Relaxed surfaces of SrAl8Ni7 (R3m)

Miller indices refer to the conventional cell with roughly a = 4.1 Å, c = 47.9 Å. A slab's termination, or an adsorbate's site, needn't be the most stable one. Unless it was free, the lattice is the bulk crystal's, which may come from another functional.

A (0001) slab (8 Al, 7 Ni and 1 Sr atoms), relaxed in r2SCAN with the first 6 atoms held:
16
Lattice="4.0555 0 0 -2.0277 3.5121 0 0 0 29.0847" pbc="T T F"
Ni 2.028 1.171 12.372
Al 0 2.341 13.166
Ni 0 0 13.989
Al 2.028 1.171 14.835
Ni 0 2.341 15.647
Al 0 0 16.47
Sr 0 0 7.762
Al 2.028 1.171 9.945
Ni 0 2.341 10.738
Al 0 0 11.459
Ni 2.028 1.171 17.323
Al 0 2.341 18.114
Ni 0 0 18.933
Al 2.028 1.171 19.865
Ni 0 2.341 20.528
Al 0 0 21.36
